Relaxed structures from a DFT study of Ti(CH2)Cl3 adsorbed on Si-terminated C54-TiSi2(111)

They can include metastable forms and reference structures, such as a clean host or a free molecule. Learned potentials proposed many of the starting structures, and made any amorphous part.

A slab (CCl3H2Si48Ti25), relaxed in rev-vdW-DF2 with the first 30 atoms held:
79
Lattice="11.8869 0 0 -3.2621 11.4608 0 0 0 22.5" pbc="T T F"
Si 0.07 2.651 6
Si 6.014 2.651 6
Si 2.945 6.471 6
Si 8.889 6.471 6
Si -0.123 10.292 6
Si 5.82 10.292 6
Si 3.042 1.896 6.934
Si 8.986 1.896 6.934
Si -0.026 5.716 6.934
Si 5.917 5.716 6.934
Si 2.849 9.536 6.934
Si 8.792 9.536 6.934
Ti 5.072 0.384 7.256
Ti 11.016 0.384 7.256
Ti 2.004 4.204 7.256
Ti 7.947 4.204 7.256
Ti -1.065 8.024 7.256
Ti 4.879 8.024 7.256
Ti -0.968 3.448 8.19
Ti 4.975 3.448 8.19
Ti 1.907 7.269 8.19
Ti 7.85 7.269 8.19
Ti -1.162 11.089 8.19
Ti 4.782 11.089 8.19
Si 1.062 1.936 8.512
Si 7.005 1.936 8.512
Si 3.937 5.757 8.512
Si 9.88 5.757 8.512
Si 0.868 9.577 8.512
Si 6.812 9.577 8.512
Si 3.998 1.212 9.445
Si 3.802 8.854 9.448
Si 9.935 1.224 9.458
Si 0.92 5.039 9.46
Si 6.863 5.029 9.452
Si -2.167 8.865 9.455
Si 2.918 3.453 9.725
Si 8.853 3.45 9.724
Si -0.18 7.302 9.725
Si 5.789 7.271 9.727
Si 2.733 11.095 9.724
Si 8.648 11.114 9.754
Si -0.042 2.686 10.535
Si 5.888 2.695 10.54
Si 2.863 6.543 10.537
Si 8.766 6.523 10.495
Si -0.224 10.343 10.533
Si 5.705 10.351 10.538
Ti 2.021 1.19 11.096
Ti 7.923 1.178 11.117
Ti -1.101 4.989 11.125
Ti 4.859 4.991 11.115
Ti 1.803 8.837 11.127
Ti 7.716 8.795 11.118
Ti 4.96 0.474 11.869
Ti 1.898 4.259 11.89
Ti 7.772 4.259 11.879
Ti 4.716 8.091 11.881
Ti 10.898 0.459 11.969
Ti -1.163 8.056 12.036
Si 0.806 6.525 12.093
Si 3.812 2.732 12.278
Si 9.708 2.737 12.254
Si 6.628 6.555 12.274
Si -2.366 10.326 12.293
Si 3.615 10.393 12.28
Si 8.945 6.396 12.824
Si 6.145 2.616 12.908
Si 0.102 2.8 12.885
Si 3.101 6.397 12.912
Si 5.95 10.207 12.889
Si 0.108 10.289 12.874
C -2.82 11.303 13.853
H 1.081 0.672 14.185
H 8.136 11.209 14.434
Cl -0.614 7.666 14.592
Ti -1.802 9.655 14.865
Cl 8.178 8.728 15.591
Cl -0.709 10.739 16.452

A slab (CCl3H2Si48Ti25), relaxed in rev-vdW-DF2 with the first 30 atoms held:
79
Lattice="11.8869 0 0 -3.2621 11.4608 0 0 0 22.5" pbc="T T F"
Si 0.07 2.651 6
Si 6.014 2.651 6
Si 2.945 6.471 6
Si 8.889 6.471 6
Si -0.123 10.292 6
Si 5.82 10.292 6
Si 3.042 1.896 6.934
Si 8.986 1.896 6.934
Si -0.026 5.716 6.934
Si 5.917 5.716 6.934
Si 2.849 9.536 6.934
Si 8.792 9.536 6.934
Ti 5.072 0.384 7.256
Ti 11.016 0.384 7.256
Ti 2.004 4.204 7.256
Ti 7.947 4.204 7.256
Ti -1.065 8.024 7.256
Ti 4.879 8.024 7.256
Ti -0.968 3.448 8.19
Ti 4.975 3.448 8.19
Ti 1.907 7.269 8.19
Ti 7.85 7.269 8.19
Ti -1.162 11.089 8.19
Ti 4.782 11.089 8.19
Si 1.062 1.936 8.512
Si 7.005 1.936 8.512
Si 3.937 5.757 8.512
Si 9.88 5.757 8.512
Si 0.868 9.577 8.512
Si 6.812 9.577 8.512
Si 3.963 1.234 9.447
Si 0.92 5.026 9.446
Si 3.801 8.864 9.444
Si 9.952 1.212 9.453
Si 6.877 5.034 9.451
Si -2.142 8.841 9.452
Si 2.914 3.481 9.721
Si 8.873 3.451 9.723
Si -0.152 7.257 9.693
Si 2.67 11.123 9.706
Si 8.685 11.097 9.732
Si 5.787 7.28 9.758
Si 5.901 2.683 10.525
Si 8.767 6.511 10.538
Si 5.772 10.366 10.54
Si -0.058 2.7 10.552
Si 2.853 6.55 10.618
Si -0.261 10.375 10.565
Ti 1.978 1.19 11.123
Ti 7.966 1.209 11.114
Ti -1.074 5.004 11.122
Ti 4.874 4.981 11.106
Ti 1.762 8.825 11.052
Ti 7.756 8.813 11.17
Ti 10.901 0.418 11.907
Ti 1.868 4.232 11.905
Ti 7.848 4.262 11.883
Ti -1.191 8.03 11.856
Si 3.709 10.395 11.937
Ti 4.683 8.065 12.003
Ti 4.943 0.374 12.105
Si 3.842 2.714 12.201
Si 6.701 6.539 12.211
Si 0.865 6.566 12.167
Si -2.217 10.376 12.246
Si 9.789 2.739 12.273
Si 0.231 2.581 12.92
Si 6.132 2.708 12.877
Si 9.02 6.431 12.909
Si 5.982 10.238 12.928
Si 3.237 6.034 13.018
Si 0.129 9.949 12.952
C 3.884 7.438 14.065
Ti 3.135 9.631 14.217
Cl 5.449 0.407 14.6
H 4.794 7.164 14.62
H 3.093 7.603 14.836
Cl 1.021 8.898 15.086
Cl 4.694 10.04 15.803

A slab (CCl3H2Si48Ti25), relaxed in rev-vdW-DF2 with the first 30 atoms held:
79
Lattice="11.8869 0 0 -3.2621 11.4608 0 0 0 22.5" pbc="T T F"
Si 0.07 2.651 6
Si 6.014 2.651 6
Si 2.945 6.471 6
Si 8.889 6.471 6
Si -0.123 10.292 6
Si 5.82 10.292 6
Si 3.042 1.896 6.934
Si 8.986 1.896 6.934
Si -0.026 5.716 6.934
Si 5.917 5.716 6.934
Si 2.849 9.536 6.934
Si 8.792 9.536 6.934
Ti 5.072 0.384 7.256
Ti 11.016 0.384 7.256
Ti 2.004 4.204 7.256
Ti 7.947 4.204 7.256
Ti -1.065 8.024 7.256
Ti 4.879 8.024 7.256
Ti -0.968 3.448 8.19
Ti 4.975 3.448 8.19
Ti 1.907 7.269 8.19
Ti 7.85 7.269 8.19
Ti -1.162 11.089 8.19
Ti 4.782 11.089 8.19
Si 1.062 1.936 8.512
Si 7.005 1.936 8.512
Si 3.937 5.757 8.512
Si 9.88 5.757 8.512
Si 0.868 9.577 8.512
Si 6.812 9.577 8.512
Si 4.004 1.214 9.466
Si 9.939 1.208 9.453
Si 0.924 5.031 9.455
Si 6.87 5.035 9.454
Si -2.14 8.845 9.451
Si 3.802 8.852 9.455
Si 2.917 3.452 9.723
Si 8.868 3.452 9.728
Si -0.155 7.275 9.724
Si 5.8 7.273 9.728
Si 8.668 11.083 9.713
Si 2.732 11.097 9.78
Si -0.07 2.703 10.535
Si 2.832 6.508 10.54
Si 8.757 6.511 10.543
Si 5.705 10.338 10.52
Si 5.913 2.694 10.555
Si -0.218 10.383 10.58
Ti 1.958 1.198 11.091
Ti 7.952 1.176 11.128
Ti -1.079 5 11.126
Ti 4.868 4.998 11.125
Ti 1.797 8.812 11.112
Ti 7.744 8.822 11.111
Ti 10.894 0.442 11.885
Ti 1.857 4.261 11.893
Ti 7.8 4.269 11.88
Ti -1.208 8.058 11.897
Ti 4.748 8.079 11.89
Ti 4.961 0.433 12.035
Si 3.812 2.755 12.196
Si 0.75 6.55 12.243
Si -2.271 10.386 12.207
Si 9.749 2.742 12.261
Si 6.697 6.567 12.253
Si 3.607 10.348 12.343
Si 0.2 2.608 12.894
Si 6.17 2.634 12.934
Si 3.071 6.445 12.906
Si 9.032 6.41 12.909
Si 0.055 10.007 12.935
Si 5.978 10.221 12.865
C 0.752 11.325 14.062
H 3.235 0.569 14.38
Ti 6.096 0.454 14.806
H 1.015 10.697 14.943
Cl 8.194 1.293 14.99
Cl 3.257 9.847 15.597
Cl 5.049 1.807 16.237

A slab (CCl3H2Si48Ti25), relaxed in rev-vdW-DF2 with the first 30 atoms held:
79
Lattice="11.8869 0 0 -3.2621 11.4608 0 0 0 22.5" pbc="T T F"
Si 0.07 2.651 6
Si 6.014 2.651 6
Si 2.945 6.471 6
Si 8.889 6.471 6
Si -0.123 10.292 6
Si 5.82 10.292 6
Si 3.042 1.896 6.934
Si 8.986 1.896 6.934
Si -0.026 5.716 6.934
Si 5.917 5.716 6.934
Si 2.849 9.536 6.934
Si 8.792 9.536 6.934
Ti 5.072 0.384 7.256
Ti 11.016 0.384 7.256
Ti 2.004 4.204 7.256
Ti 7.947 4.204 7.256
Ti -1.065 8.024 7.256
Ti 4.879 8.024 7.256
Ti -0.968 3.448 8.19
Ti 4.975 3.448 8.19
Ti 1.907 7.269 8.19
Ti 7.85 7.269 8.19
Ti -1.162 11.089 8.19
Ti 4.782 11.089 8.19
Si 1.062 1.936 8.512
Si 7.005 1.936 8.512
Si 3.937 5.757 8.512
Si 9.88 5.757 8.512
Si 0.868 9.577 8.512
Si 6.812 9.577 8.512
Si 3.977 1.233 9.446
Si -2.14 8.854 9.445
Si 9.935 1.213 9.461
Si 0.915 5.029 9.452
Si 6.865 5.027 9.469
Si 3.79 8.865 9.451
Si 2.91 3.461 9.73
Si 8.867 3.46 9.738
Si -0.15 7.272 9.724
Si 2.688 11.115 9.713
Si 8.677 11.098 9.729
Si 5.787 7.281 9.779
Si -0.046 2.706 10.542
Si 5.894 2.687 10.536
Si 2.831 6.528 10.52
Si 8.791 6.52 10.499
Si 5.725 10.321 10.517
Si -0.247 10.352 10.523
Ti 1.992 1.185 11.126
Ti -1.079 5.01 11.127
Ti 4.85 4.993 11.125
Ti 1.771 8.814 11.104
Ti 7.77 8.819 11.128
Ti 7.939 1.162 11.172
Ti 4.923 0.442 11.933
Ti 10.902 0.479 11.877
Ti 1.863 4.285 11.897
Ti 7.821 4.277 11.9
Ti -1.221 8.103 11.869
Ti 4.75 8.091 11.971
Si 3.593 10.324 12.234
Si 3.803 2.754 12.265
Si 9.756 2.752 12.255
Si 0.716 6.581 12.273
Si -2.347 10.393 12.279
Si 6.613 6.516 12.428
Si 9.014 6.433 12.843
Si 0.21 2.634 12.907
Si 6.144 2.635 12.885
Si 3.019 6.484 12.881
Si -0.02 10.234 12.871
Si 5.961 10.358 12.859
C 5.862 7.433 13.954
H 6.729 7.939 14.404
H 5.509 6.634 14.64
Cl 2.872 10.677 14.62
Ti 4.277 8.709 14.715
Cl 2.878 7.301 15.779
Cl 5.633 9.596 16.266

A slab (CCl3H2Si48Ti25), relaxed in rev-vdW-DF2 with the first 30 atoms held:
79
Lattice="11.8869 0 0 -3.2621 11.4608 0 0 0 22.5" pbc="T T F"
Si 0.07 2.651 6
Si 6.014 2.651 6
Si 2.945 6.471 6
Si 8.889 6.471 6
Si -0.123 10.292 6
Si 5.82 10.292 6
Si 3.042 1.896 6.934
Si 8.986 1.896 6.934
Si -0.026 5.716 6.934
Si 5.917 5.716 6.934
Si 2.849 9.536 6.934
Si 8.792 9.536 6.934
Ti 5.072 0.384 7.256
Ti 11.016 0.384 7.256
Ti 2.004 4.204 7.256
Ti 7.947 4.204 7.256
Ti -1.065 8.024 7.256
Ti 4.879 8.024 7.256
Ti -0.968 3.448 8.19
Ti 4.975 3.448 8.19
Ti 1.907 7.269 8.19
Ti 7.85 7.269 8.19
Ti -1.162 11.089 8.19
Ti 4.782 11.089 8.19
Si 1.062 1.936 8.512
Si 7.005 1.936 8.512
Si 3.937 5.757 8.512
Si 9.88 5.757 8.512
Si 0.868 9.577 8.512
Si 6.812 9.577 8.512
Si 9.931 1.21 9.443
Si -2.131 8.853 9.444
Si 3.761 8.877 9.44
Si 3.975 1.227 9.458
Si 0.923 5.028 9.455
Si 6.86 5.04 9.462
Si 2.917 3.459 9.733
Si 8.869 3.456 9.724
Si -0.15 7.267 9.727
Si 5.765 7.298 9.749
Si 2.692 11.135 9.723
Si 8.683 11.102 9.731
Si -0.05 2.689 10.537
Si 5.882 2.705 10.531
Si 2.802 6.516 10.484
Si 8.792 6.512 10.542
Si -0.245 10.351 10.513
Si 5.778 10.343 10.632
Ti 7.941 1.211 11.091
Ti -1.075 4.99 11.119
Ti 4.848 5.008 11.139
Ti 7.79 8.805 11.112
Ti 2.002 1.176 11.16
Ti 1.78 8.807 11.157
Ti 10.845 0.427 11.885
Ti 1.846 4.254 11.895
Ti 7.849 4.277 11.886
Ti -1.236 8.073 11.877
Si 3.742 10.398 11.959
Ti 4.963 0.418 12.072
Ti 4.813 8.114 12.064
Si 3.824 2.758 12.247
Si 6.74 6.551 12.165
Si 9.747 2.736 12.278
Si 0.688 6.554 12.272
Si -2.364 10.375 12.288
Si 3.002 6.452 12.807
Si -0.049 10.18 12.848
Si 0.182 2.59 12.896
Si 6.142 2.717 12.877
Si 9.045 6.405 12.915
Si 5.736 10.943 13.3
Ti 3.396 9.818 14.367
Cl 5.106 8.051 14.54
Cl 5.288 0.316 14.659
C 5.029 10.981 15.038
H 8.039 0.555 15.316
Cl 1.912 8.501 15.476
H 5.69 10.507 15.776
